Relaxed structures from a DFT study of an O vacancy holding one H in amorphous In-Ga oxide (In:Ga = 3:1)

They can include metastable forms and reference structures, such as a clean host or a free molecule. Learned potentials proposed many of the starting structures, and made any amorphous part.

A periodic cell (Ga18HIn54O107, charge +1), relaxed in r2SCAN:
180
Lattice="13.3473 0 0 0 13.3473 0 0 0 13.3473" pbc="T T T"
O 8.497 3.174 0.073
In 8.511 12.192 0.135
O 3.638 4.908 0.245
In 10.049 4.503 0.274
In 7.889 7.2 0.343
O 10.285 0.238 0.385
Ga 5.523 5.239 0.398
O 7.34 0.629 0.604
O 4.363 0.7 0.842
O 5.792 3.478 0.837
O 1.898 1.68 0.877
In 3.785 2.763 0.861
In 10.43 9.857 0.864
In 0.303 11.022 0.951
In 1.869 5.842 1.109
In 3.01 9.15 1.237
O 6.916 11.164 1.243
O 9.267 6.076 1.362
O 0.011 6.886 1.353
O 11.574 3.929 1.507
O 6.217 6.557 1.47
In 0.08 2.556 1.574
In 2.622 13.184 1.699
In 7.407 2.462 1.788
O 8.925 8.665 1.771
O 9.549 11.582 1.929
O 5.024 9.334 1.999
O 3.256 11.196 2.034
O 3.083 7.188 2.223
O 11.978 10.101 2.206
O 1.255 9.502 2.337
Ga 10.447 13.286 2.273
O 11.811 1.34 2.491
O 1.033 4.431 2.467
O 0.791 12.326 2.555
Ga 9.562 7.21 2.804
In 12.465 5.364 2.876
In 8.033 10.338 2.9
O 9.088 1.056 3.007
O 3.655 3.003 3.009
O 8.523 3.83 3.001
In 12.966 8.325 2.971
In 5.126 11.312 3.03
In 5.483 7.563 3.105
O 11.298 7.096 3.22
O 6.334 1.696 3.41
O 1.01 1.871 3.434
In 10.374 2.762 3.361
O 3.993 13.256 3.557
Ga 4.568 1.656 3.808
In 1.914 10.922 3.829
O 11.374 12.486 3.789
In 13.163 0.311 3.938
O 6.833 8.963 3.935
O 6.912 11.826 3.927
Ga 7.623 5.13 3.984
Ga 11.406 10.689 3.996
O 5.837 5.606 4.065
In 1.974 3.489 4.238
O 11.883 3.866 4.218
O 8.452 6.79 4.162
In 2.399 7.104 4.183
O 0.376 6.659 4.29
O 9.671 10.066 4.314
In 7.577 0.36 4.4
O 12.775 9.652 4.692
O 3.904 10.905 4.806
O 4.257 7.707 4.909
O 2.019 9.101 5.087
O 2.769 5.257 5.169
O 1.574 12.54 5.187
O 3.986 1.659 5.629
O 10.099 2.198 5.639
O 7.989 4.57 5.669
In 7.527 8.149 5.683
Ga 3.9 9.348 5.804
Ga 9.28 11.015 5.844
In 3.785 12.828 5.787
O 12.535 0.853 5.885
In 4.752 5.68 5.888
O 8.745 12.787 5.949
O 7.123 1.747 6.098
O 0.791 3.589 6.14
Ga 8.521 2.947 6.221
In 12.064 3.075 6.163
Ga 0.509 9.221 6.17
In 0.341 5.748 6.255
O 10.983 11.338 6.411
O 5.675 9.375 6.495
O 11.676 5.303 6.595
O 5.737 12.651 6.649
In 10.7 0.201 6.674
O 6.306 6.851 6.829
O 8.285 9.879 6.857
In 0.56 12.749 6.977
O 0.425 7.682 7.149
O 8.995 7.103 7.198
In 5.06 2.284 7.272
O 5.483 4.304 7.433
O 0.372 10.602 7.356
In 7.667 5.437 7.581
Ga 10.715 6.458 7.584
O 3.298 9.337 7.599
In 7.442 0.4 7.675
In 6.416 10.893 7.669
O 3.821 6.446 7.786
O 2.707 12.396 7.839
O 8.494 3.546 7.962
O 1.047 1.148 8.117
O 0.903 5.239 8.24
In 5.084 8.183 8.174
O 11.221 8.216 8.179
O 9.467 0.766 8.341
O 11.843 2.562 8.259
In 1.399 3.234 8.342
In 11.827 10.699 8.252
O 12.157 12.791 8.262
In 9.034 8.815 8.584
O 3.315 2.281 8.674
Ga 3.178 10.784 8.743
Ga 2.293 6.267 8.788
O 5.912 1.261 8.869
O 7.474 12.145 9.041
Ga 2.512 0.451 9.121
In 10.126 3.216 9.123
O 6.963 8.907 9.059
O 10.362 5.438 9.157
In 13.092 8.001 9.204
O 4.948 11.012 9.197
In 5.005 5.287 9.344
O 10.033 10.659 9.392
In 12.729 1.014 9.551
O 7.12 5.942 9.585
O 1.679 7.641 9.769
O 2.997 4.923 9.91
In 9.505 12.654 9.881
O 4.706 7.481 10.195
O 12.653 9.929 10.15
O 2.381 10.309 10.313
In 5.721 12.633 10.304
O 0.517 2.731 10.367
O 3.697 0.215 10.51
In 4.634 2.165 10.514
O 9.459 8.033 10.509
O 1.016 13.192 10.458
O 8.879 2.951 10.714
O 5.673 3.913 10.725
Ga 10.49 6.476 10.693
O 11.157 0.392 10.817
In 6.768 7.721 10.775
O 12.288 6.924 10.873
In 7.659 4.557 11.159
In 2.913 8.412 11.233
In 10.763 9.636 11.199
In 0.83 11.201 11.369
O 8.386 13.005 11.53
O 6.079 1.109 11.634
H 11.432 3.762 11.706
In 2.382 4.607 11.809
Ga 12.899 3.226 11.878
O 3.142 2.596 12.005
O 9.468 5.612 11.952
In 8.16 1.591 12.103
In 1.783 0.911 12.186
O 5.642 11.844 12.277
O 6.646 5.939 12.367
O 1.873 6.745 12.439
O 7.188 8.726 12.496
O 9.573 10.662 12.523
Ga 11.687 0.101 12.574
In 13.259 7.659 12.685
O 12.434 11.731 12.678
O 12.934 1.541 12.802
O 4.027 9.011 12.807
O 1.039 9.515 12.834
O 11.412 8.578 12.903
O 0.693 4.183 12.968
O 1.742 12.348 13.137
Ga 5.711 0.106 13.184
In 5.77 10.01 13.318

A periodic cell (Ga18HIn54O107, charge +1), relaxed in HSE06:
180
Lattice="13.3473 0 0 0 13.3473 0 0 0 13.3473" pbc="T T T"
O 8.513 3.139 0.099
In 8.538 12.198 0.135
In 10.019 4.506 0.297
O 3.625 4.89 0.26
O 10.317 0.215 0.394
Ga 5.511 5.224 0.411
In 7.84 7.2 0.364
O 7.338 0.625 0.596
O 4.361 0.699 0.831
O 1.888 1.685 0.9
In 3.777 2.751 0.88
O 5.779 3.472 0.867
In 10.417 9.835 0.855
In 0.307 11.03 0.95
In 1.865 5.863 1.102
O 6.966 11.128 1.195
O 0.023 6.903 1.345
In 3.023 9.153 1.268
O 9.206 6.067 1.369
O 11.591 3.958 1.471
O 6.152 6.586 1.455
In 0.058 2.562 1.576
In 2.634 13.171 1.679
In 7.398 2.448 1.794
O 8.923 8.652 1.771
O 9.562 11.567 1.927
O 5.033 9.348 2.021
O 3.258 11.193 2.049
O 3.053 7.201 2.234
O 11.981 10.081 2.174
O 1.256 9.519 2.34
Ga 10.456 13.281 2.273
O 1.025 4.448 2.446
O 11.794 1.36 2.501
O 0.807 12.337 2.548
Ga 9.558 7.198 2.802
In 12.459 5.356 2.871
In 8.03 10.34 2.885
O 9.091 1.037 3.018
O 3.642 2.968 3.027
O 8.514 3.81 3.012
In 12.975 8.318 2.958
In 5.495 7.577 3.125
In 5.103 11.31 3.057
O 11.305 7.088 3.164
O 6.333 1.675 3.414
In 10.352 2.744 3.39
O 0.949 1.922 3.45
O 3.984 13.244 3.561
Ga 4.57 1.633 3.824
In 1.913 10.932 3.83
O 11.412 12.47 3.754
In 13.166 0.319 3.93
O 6.872 8.942 3.939
Ga 11.399 10.675 3.94
O 6.898 11.836 3.87
Ga 7.641 5.122 4.007
O 5.864 5.635 4.074
In 1.96 3.518 4.213
O 11.826 3.893 4.22
O 8.489 6.77 4.189
In 2.393 7.101 4.193
O 0.377 6.647 4.299
O 9.67 10.085 4.304
In 7.583 0.349 4.396
O 12.74 9.625 4.673
O 3.892 10.9 4.821
O 4.246 7.712 4.905
O 2.805 5.249 5.137
O 2.002 9.104 5.084
O 1.573 12.538 5.186
O 10.094 2.197 5.646
O 4.027 1.611 5.652
O 7.961 4.537 5.686
In 7.537 8.143 5.694
Ga 3.89 9.342 5.814
Ga 9.286 11.006 5.846
In 3.795 12.81 5.806
O 12.516 0.844 5.871
In 4.763 5.685 5.881
O 8.738 12.77 5.918
O 7.14 1.727 6.115
O 0.768 3.61 6.118
In 12.055 3.072 6.153
Ga 0.478 9.216 6.152
Ga 8.524 2.931 6.26
In 0.313 5.757 6.27
O 10.961 11.357 6.448
O 5.67 9.363 6.506
O 11.672 5.302 6.629
In 10.691 0.197 6.68
O 5.743 12.596 6.659
O 6.314 6.847 6.823
O 8.294 9.863 6.857
In 0.557 12.75 6.963
O 8.998 7.096 7.223
O 0.401 7.689 7.151
In 5.063 2.291 7.282
O 0.343 10.605 7.326
O 5.472 4.304 7.419
In 7.669 5.443 7.576
Ga 10.721 6.471 7.607
O 3.302 9.33 7.604
In 7.419 0.356 7.665
In 6.418 10.86 7.694
O 3.84 6.441 7.799
O 2.704 12.387 7.843
O 8.544 3.587 7.975
O 1.052 1.145 8.1
O 11.799 2.548 8.247
O 0.966 5.226 8.213
In 5.084 8.174 8.173
O 11.224 8.219 8.192
O 9.436 0.692 8.315
In 1.399 3.221 8.316
In 11.828 10.729 8.264
O 12.185 12.802 8.254
In 9.048 8.817 8.594
O 3.308 2.294 8.676
Ga 3.175 10.776 8.745
O 5.911 1.258 8.847
Ga 2.312 6.273 8.808
Ga 2.507 0.452 9.12
O 6.975 8.89 9.054
O 7.444 12.132 9.066
In 10.161 3.303 9.164
O 10.401 5.467 9.191
In 13.1 8.033 9.21
O 4.942 10.985 9.203
In 5.01 5.269 9.33
O 10.036 10.669 9.398
In 12.729 1.021 9.536
O 7.103 5.946 9.584
O 1.682 7.651 9.769
In 9.493 12.654 9.884
O 3.027 4.966 9.952
O 12.652 9.949 10.14
O 4.704 7.51 10.197
O 0.494 2.738 10.322
O 2.371 10.308 10.315
In 5.696 12.612 10.3
O 3.728 0.209 10.468
In 4.638 2.151 10.512
O 9.484 8.048 10.513
O 1.038 13.222 10.468
O 8.877 2.969 10.717
O 5.69 3.89 10.687
Ga 10.514 6.501 10.729
O 11.175 0.377 10.801
In 6.748 7.723 10.766
O 12.31 6.957 10.88
In 7.66 4.571 11.143
In 2.915 8.419 11.241
In 10.776 9.648 11.196
In 0.849 11.224 11.379
O 8.427 13.03 11.549
O 6.085 1.101 11.623
H 11.431 3.756 11.644
Ga 12.904 3.24 11.847
In 2.401 4.603 11.822
O 3.138 2.579 12.003
O 9.489 5.591 11.952
In 8.144 1.605 12.094
In 1.753 0.933 12.212
O 5.633 11.847 12.274
O 6.649 5.904 12.386
O 1.884 6.769 12.45
O 7.149 8.697 12.493
O 9.599 10.669 12.521
Ga 11.695 0.108 12.558
In 13.269 7.685 12.69
O 12.477 11.762 12.674
O 12.938 1.559 12.788
O 4.001 9.055 12.824
O 1.018 9.543 12.832
O 0.7 4.196 12.923
O 11.416 8.587 12.892
O 1.759 12.369 13.138
Ga 5.716 0.107 13.175
In 5.764 10.019 13.311

A periodic cell (Ga18HIn54O107, net moment 1 μB), relaxed in r2SCAN:
180
Lattice="13.3473 0 0 0 13.3473 0 0 0 13.3473" pbc="T T T"
In 8.38 12.047 0.05
In 10.335 4.681 0.062
O 10.251 0.291 0.228
O 3.7 4.857 0.254
Ga 5.599 5.133 0.425
O 7.421 0.644 0.544
In 7.776 7.279 0.468
O 4.421 0.651 0.847
O 1.921 1.577 0.828
In 3.811 2.7 0.814
In 10.433 9.858 0.845
O 5.882 3.371 0.859
In 0.333 10.912 0.879
In 1.946 5.798 1.17
O 9.299 6.112 1.18
O 6.892 11.085 1.25
In 3.058 9.062 1.302
O 0.09 6.838 1.423
In 0.137 2.524 1.536
O 6.168 6.484 1.53
O 11.567 3.855 1.566
In 2.629 13.114 1.648
O 8.926 8.668 1.788
O 9.534 11.616 1.827
In 7.497 2.365 1.878
O 5.051 9.268 2.012
O 3.272 11.137 2.018
O 11.975 10.064 2.195
Ga 10.402 13.32 2.192
O 3.149 7.133 2.3
O 1.252 9.438 2.268
O 11.889 1.25 2.357
O 1.092 4.383 2.49
O 0.787 12.249 2.502
Ga 9.573 7.135 2.734
O 9.147 1.208 2.801
O 3.671 3.03 2.93
In 12.519 5.308 2.887
In 8.043 10.353 2.908
O 8.482 3.866 3.032
In 12.948 8.283 2.96
In 5.107 11.256 3.042
In 10.425 2.803 3.216
O 11.296 7.021 3.194
In 5.489 7.52 3.176
O 1.055 1.818 3.421
O 3.936 13.279 3.506
O 6.365 1.664 3.594
Ga 4.553 1.675 3.732
O 11.327 12.486 3.724
In 1.854 10.861 3.791
In 13.132 0.29 3.87
O 6.87 11.798 3.913
Ga 7.607 5.13 4.038
O 6.807 8.983 3.965
Ga 11.412 10.699 3.988
O 8.403 6.8 4.068
O 11.926 3.792 4.208
O 5.819 5.594 4.176
In 2.426 7.092 4.247
In 2.022 3.415 4.279
O 0.401 6.657 4.283
O 9.679 10.022 4.27
O 12.818 9.668 4.64
O 3.834 10.914 4.785
In 7.088 0.234 4.946
O 4.281 7.732 4.987
O 2.026 9.087 5.083
O 1.46 12.504 5.142
O 2.754 5.241 5.233
O 3.828 1.792 5.522
O 10.09 2.198 5.616
O 8.057 4.623 5.744
In 7.483 8.22 5.726
In 3.546 12.906 5.658
O 12.482 0.837 5.841
Ga 3.928 9.395 5.842
Ga 9.289 10.991 5.791
O 8.764 12.734 5.838
In 4.75 5.701 6.003
O 0.764 3.55 6.145
Ga 0.509 9.223 6.145
Ga 8.555 2.963 6.209
In 12.016 3.076 6.171
In 0.407 5.719 6.234
O 11.021 11.297 6.289
O 5.539 12.882 6.33
O 11.701 5.42 6.404
O 7.15 1.792 6.464
In 10.61 0.186 6.558
O 5.693 9.547 6.573
O 6.322 6.902 6.916
O 8.246 9.989 6.892
In 0.454 12.727 6.95
O 8.978 7.218 7.082
O 0.406 7.682 7.11
In 5.001 2.238 7.18
Ga 10.757 6.642 7.317
O 0.351 10.582 7.344
O 5.473 4.274 7.477
In 6.436 11.316 7.468
In 7.742 5.48 7.644
O 3.299 9.353 7.62
O 3.845 6.495 7.837
O 2.652 12.417 7.785
O 8.596 3.494 8.026
O 0.932 1.121 8.078
O 11.205 8.359 8.062
O 0.928 5.251 8.228
In 11.758 10.655 8.173
O 12.074 12.749 8.22
O 11.847 2.739 8.324
In 1.325 3.215 8.311
In 5.133 8.299 8.26
O 9.679 0.738 8.379
In 7.75 1.44 8.626
O 3.223 2.245 8.612
In 8.976 8.836 8.591
Ga 3.2 10.84 8.711
O 10.366 5.621 8.843
Ga 2.326 6.244 8.831
O 5.735 1.379 8.908
O 7.429 12.51 8.935
O 4.991 11.178 9.043
Ga 2.405 0.456 9.079
In 13.116 8.047 9.121
O 6.989 8.841 9.187
In 10.231 3.536 9.368
In 5.034 5.297 9.388
O 9.993 10.601 9.395
In 12.594 1.011 9.486
O 7.191 5.768 9.652
O 1.67 7.627 9.779
In 9.468 12.572 9.837
O 3.007 4.891 9.936
O 12.628 9.945 10.08
O 4.748 7.426 10.235
O 0.544 2.671 10.325
O 2.432 10.34 10.287
In 5.729 12.68 10.308
O 0.874 13.137 10.418
O 3.526 0.224 10.528
In 4.525 2.183 10.511
O 8.621 2.503 10.456
Ga 10.494 6.434 10.502
O 9.43 7.951 10.53
O 12.242 7.002 10.714
O 11.092 0.361 10.833
O 5.588 3.921 10.841
In 6.827 7.561 10.819
In 10.789 9.556 11.184
In 7.623 4.234 11.314
O 9.742 4.934 11.296
In 2.749 8.44 11.318
In 0.775 11.14 11.281
O 6.002 1.086 11.537
O 8.347 12.961 11.498
Ga 12.917 3.115 11.836
In 2.367 4.578 11.836
O 3.1 2.579 12.026
In 1.816 0.799 12.111
In 8.808 1.448 12.323
O 5.719 11.85 12.284
O 6.818 5.839 12.444
Ga 11.746 0.014 12.532
O 1.821 6.624 12.473
O 7.105 8.693 12.508
O 9.541 10.577 12.477
In 13.125 7.403 12.696
O 0.988 9.362 12.658
O 12.394 11.631 12.677
O 12.968 1.437 12.756
O 3.978 8.967 12.829
H 11.753 5.769 12.898
O 11.431 8.578 12.913
O 0.672 4.042 12.997
Ga 5.779 0.197 13.115
O 1.736 12.232 13.083
O 8.679 3.288 13.274
In 5.702 10.008 13.288

A periodic cell (Ga18HIn54O107, net moment 1 μB), relaxed in HSE06:
180
Lattice="13.3473 0 0 0 13.3473 0 0 0 13.3473" pbc="T T T"
In 8.412 12.039 0.042
In 10.318 4.669 0.06
O 10.264 0.31 0.211
O 3.693 4.854 0.28
Ga 5.603 5.117 0.447
O 7.415 0.633 0.548
In 7.757 7.249 0.462
O 4.417 0.649 0.847
In 3.805 2.694 0.847
In 10.424 9.833 0.82
O 1.925 1.574 0.853
O 5.862 3.361 0.912
In 0.351 10.929 0.877
In 1.934 5.822 1.174
O 9.306 6.118 1.159
O 6.963 11.009 1.169
O 0.079 6.841 1.437
In 3.098 9.065 1.364
In 0.137 2.528 1.528
O 6.148 6.497 1.533
O 11.565 3.873 1.555
In 2.648 13.103 1.652
O 8.93 8.654 1.773
O 9.566 11.613 1.802
In 7.471 2.331 1.912
O 5.08 9.272 2.03
O 3.283 11.132 2.047
O 11.986 10.041 2.143
Ga 10.418 13.329 2.168
O 11.901 1.264 2.342
O 3.12 7.139 2.314
O 1.261 9.455 2.259
O 1.077 4.4 2.473
O 0.808 12.255 2.51
Ga 9.579 7.129 2.72
O 9.173 1.227 2.759
In 12.509 5.313 2.893
In 8.045 10.348 2.876
O 3.658 2.997 2.969
O 8.459 3.85 3.027
In 12.965 8.282 2.957
In 5.089 11.239 3.084
In 10.419 2.817 3.182
O 11.304 7.03 3.175
In 5.526 7.526 3.201
O 1.008 1.869 3.437
O 3.922 13.266 3.528
O 6.359 1.623 3.622
O 11.363 12.481 3.675
Ga 4.548 1.652 3.775
In 1.853 10.871 3.802
O 6.871 11.821 3.817
In 13.136 0.303 3.859
Ga 11.412 10.695 3.897
O 6.843 8.979 3.978
Ga 7.617 5.121 4.051
O 8.418 6.782 4.056
O 11.869 3.82 4.205
O 5.835 5.615 4.199
O 9.689 10.057 4.236
In 1.994 3.459 4.251
O 0.409 6.653 4.297
In 2.427 7.092 4.261
O 12.793 9.669 4.614
O 3.822 10.895 4.802
In 7.053 0.187 4.981
O 4.275 7.743 4.98
O 2.005 9.088 5.084
O 2.776 5.237 5.211
O 1.478 12.505 5.154
O 3.887 1.723 5.579
O 10.085 2.194 5.64
In 7.485 8.217 5.74
In 3.565 12.879 5.692
O 12.471 0.83 5.822
O 8.051 4.594 5.752
Ga 9.301 11.006 5.764
O 8.787 12.748 5.768
Ga 3.92 9.386 5.865
In 4.751 5.714 6.013
O 0.741 3.579 6.135
Ga 0.476 9.233 6.129
Ga 8.538 2.931 6.223
In 12.004 3.079 6.153
In 0.398 5.74 6.259
O 10.996 11.329 6.331
O 5.564 12.757 6.324
O 11.712 5.43 6.42
O 7.13 1.766 6.485
In 10.603 0.195 6.563
O 5.691 9.519 6.591
O 6.341 6.889 6.915
O 8.257 9.992 6.853
In 0.453 12.749 6.937
O 8.986 7.211 7.075
O 0.377 7.704 7.115
In 5 2.28 7.22
Ga 10.76 6.643 7.327
O 0.325 10.6 7.315
O 5.46 4.297 7.487
In 6.437 11.255 7.532
In 7.757 5.473 7.638
O 3.31 9.361 7.639
O 3.841 6.511 7.824
O 2.653 12.424 7.806
O 8.573 3.474 8.031
O 0.941 1.136 8.068
O 11.198 8.355 8.069
O 1 5.261 8.216
In 11.761 10.695 8.18
O 12.104 12.773 8.218
O 11.796 2.716 8.297
In 1.331 3.225 8.291
In 5.148 8.278 8.262
O 9.636 0.684 8.371
In 7.733 1.42 8.641
O 3.217 2.272 8.632
In 9.008 8.854 8.55
Ga 3.183 10.839 8.731
O 10.364 5.598 8.836
O 5.724 1.374 8.912
Ga 2.363 6.27 8.871
O 7.403 12.486 8.974
Ga 2.402 0.477 9.082
In 13.123 8.072 9.123
O 7.032 8.882 9.143
O 4.969 11.166 9.079
In 10.211 3.523 9.35
In 5.074 5.309 9.409
O 9.997 10.609 9.39
In 12.597 1.035 9.475
O 7.265 5.747 9.655
O 1.679 7.658 9.798
In 9.455 12.564 9.854
O 3.05 4.949 9.995
O 12.608 9.96 10.068
O 4.896 7.357 10.17
O 0.503 2.714 10.276
O 2.365 10.379 10.295
In 5.697 12.667 10.323
O 0.874 13.186 10.438
O 3.515 0.244 10.531
In 4.532 2.179 10.531
O 8.635 2.493 10.46
Ga 10.492 6.424 10.48
O 9.42 7.94 10.497
O 12.229 7.016 10.689
O 11.11 0.347 10.81
O 5.631 3.889 10.8
In 6.927 7.571 10.755
In 10.778 9.53 11.158
In 7.644 4.231 11.313
O 9.76 4.938 11.306
In 0.719 11.2 11.271
In 2.552 8.539 11.431
O 5.987 1.055 11.541
O 8.362 12.967 11.517
Ga 12.933 3.129 11.821
In 2.39 4.59 11.862
O 3.106 2.582 12.043
In 1.837 0.8 12.135
In 8.795 1.45 12.337
O 5.677 11.834 12.288
Ga 11.755 0.046 12.514
O 6.823 5.787 12.473
O 1.771 6.64 12.5
O 7.085 8.641 12.489
O 9.583 10.587 12.453
O 0.903 9.39 12.627
O 12.987 1.458 12.743
In 13.052 7.339 12.712
O 12.428 11.68 12.69
O 3.924 8.995 12.847
H 11.773 5.744 12.885
O 11.395 8.552 12.883
O 0.689 4.049 12.977
Ga 5.777 0.174 13.123
O 1.757 12.241 13.098
O 8.674 3.287 13.255
In 5.703 9.982 13.254

A periodic cell (Ga18HIn54O107, charge -1), relaxed in r2SCAN:
180
Lattice="13.3473 0 0 0 13.3473 0 0 0 13.3473" pbc="T T T"
In 5.904 9.808 0.056
O 3.696 4.805 0.205
In 8.094 6.926 0.209
In 8.545 12.252 0.167
In 10.161 4.413 0.253
O 8.835 2.857 0.362
Ga 5.581 5.115 0.406
O 10.387 0.023 0.518
O 7.288 0.595 0.588
In 3.805 2.65 0.773
O 5.879 3.336 0.78
O 4.396 0.601 0.888
In 0 10.709 0.907
O 1.873 1.68 0.979
In 1.839 5.723 0.979
In 10.288 9.808 1.005
In 2.972 9.054 1.09
O 13.338 6.824 1.324
O 6.27 6.498 1.369
O 6.822 11.147 1.353
In 2.566 13.03 1.403
O 9.217 5.814 1.545
In 13.324 2.455 1.622
O 11.549 3.834 1.726
O 8.872 8.523 1.807
In 7.479 2.375 1.901
O 3.237 11.091 1.918
O 4.978 9.229 1.993
O 9.417 11.527 2.028
O 3.019 7.115 2.109
O 1.167 9.39 2.281
O 0.745 12.199 2.323
O 1.028 4.348 2.382
O 11.819 10.011 2.411
Ga 10.404 13.208 2.394
O 11.743 1.268 2.627
O 3.669 2.927 2.892
In 12.495 5.302 2.9
Ga 9.513 7.08 2.857
In 5.55 7.473 3.036
In 12.895 8.254 3.021
In 7.969 10.317 3.005
In 5.112 11.291 2.951
O 9.051 0.987 3.104
O 11.269 6.997 3.236
O 8.472 3.696 3.292
In 10.377 2.768 3.441
O 6.296 1.608 3.454
O 3.907 13.157 3.475
Ga 4.513 1.542 3.681
O 0.705 1.984 3.7
In 1.934 10.83 3.668
In 13.203 0.099 3.803
O 11.363 12.352 3.812
O 6.793 8.911 3.961
O 5.926 5.578 4.066
In 2.406 7.047 4.086
O 6.825 11.802 4.066
In 2.075 3.475 4.157
Ga 7.694 5.092 4.205
Ga 11.321 10.585 4.237
O 0.37 6.588 4.293
O 8.482 6.772 4.303
O 11.8 4.017 4.431
In 7.541 0.365 4.535
O 9.538 9.993 4.474
O 3.892 10.861 4.749
O 4.277 7.688 4.82
O 12.666 9.458 4.822
O 2.923 5.225 4.936
O 1.995 9.052 4.992
O 1.476 12.398 5.043
O 3.834 1.649 5.478
In 3.637 12.816 5.646
O 10.22 2.138 5.691
Ga 3.884 9.289 5.729
O 12.538 0.572 5.773
In 12.493 2.65 5.829
In 4.785 5.703 5.836
In 7.455 8.21 5.758
O 8.076 4.622 5.934
Ga 9.181 11.003 5.972
O 8.674 12.768 6.047
O 0.945 3.682 6.06
O 7.315 1.835 6.197
In 0.11 5.713 6.216
Ga 0.561 9.175 6.185
Ga 8.754 3.011 6.446
O 10.953 11.297 6.355
O 5.641 9.407 6.505
In 10.643 0.178 6.644
O 5.544 12.971 6.654
O 11.479 5.599 6.853
O 6.329 6.815 6.932
In 0.539 12.657 6.924
In 4.966 2.17 7.127
O 8.114 10.079 7.098
O 5.196 4.2 7.238
O 0.514 7.637 7.177
O 8.936 7.57 7.163
O 0.358 10.563 7.368
In 6.275 11.164 7.432
Ga 10.67 7.068 7.504
O 3.208 9.279 7.491
O 3.706 6.511 7.664
O 2.657 12.326 7.684
In 7.992 5.647 7.774
In 7.485 0.624 7.895
O 1.02 1.118 7.95
O 12.238 2.713 7.995
O 11.377 8.627 8.13
O 9.021 3.697 8.153
O 0.681 5.234 8.18
In 5.072 8.229 8.214
O 12.103 12.837 8.204
In 1.331 3.254 8.345
In 11.767 10.768 8.261
O 9.518 0.711 8.37
O 3.241 2.193 8.62
In 11.005 4.256 8.586
Ga 2.102 6.329 8.575
Ga 3.122 10.735 8.614
O 6.059 1.79 8.84
In 8.854 9.058 8.91
Ga 2.456 0.409 8.993
O 9.967 6.122 9.014
O 4.935 10.784 9.035
In 4.78 5.16 9.055
O 7.303 12.241 9.058
In 13.179 8.273 9.232
O 6.884 8.65 9.311
In 12.686 1.069 9.464
O 6.891 5.664 9.546
O 10.033 10.805 9.515
O 2.729 4.846 9.633
O 1.669 7.626 9.753
In 9.571 12.775 9.989
O 3.841 0.008 10.132
O 4.549 7.336 10.142
O 12.755 10.185 10.155
O 2.402 10.306 10.23
O 1.049 13.289 10.313
In 4.566 2.003 10.419
O 0.42 2.684 10.425
In 5.633 12.313 10.368
O 11.711 4.834 10.454
O 9.713 8.25 10.633
O 5.06 4.005 10.777
Ga 10.61 6.524 10.77
O 11.261 0.408 10.87
In 7.218 4.111 10.939
In 6.502 7.39 10.916
O 12.277 7.451 10.979
In 2.94 8.421 11.186
In 10.992 9.776 11.339
In 0.985 11.354 11.357
O 5.938 0.928 11.597
Ga 12.793 3.825 11.569
O 8.48 13.21 11.614
In 2.682 4.589 11.653
O 3.099 2.476 11.959
In 1.455 1.17 12.145
In 7.93 1.781 12.114
O 9.624 5.932 12.228
O 6.683 5.686 12.304
O 5.732 11.664 12.332
O 2.023 6.841 12.446
H 11.479 3.505 12.514
O 7.22 8.488 12.508
O 9.547 10.633 12.611
O 12.56 11.788 12.619
Ga 11.732 0.131 12.652
O 0.822 4.401 12.671
In 0.066 7.718 12.723
O 4.153 8.955 12.721
O 1.279 9.567 12.844
O 1.935 12.568 12.816
O 12.895 1.525 13.01
O 11.891 9.118 13.196
Ga 5.697 13.321 13.186
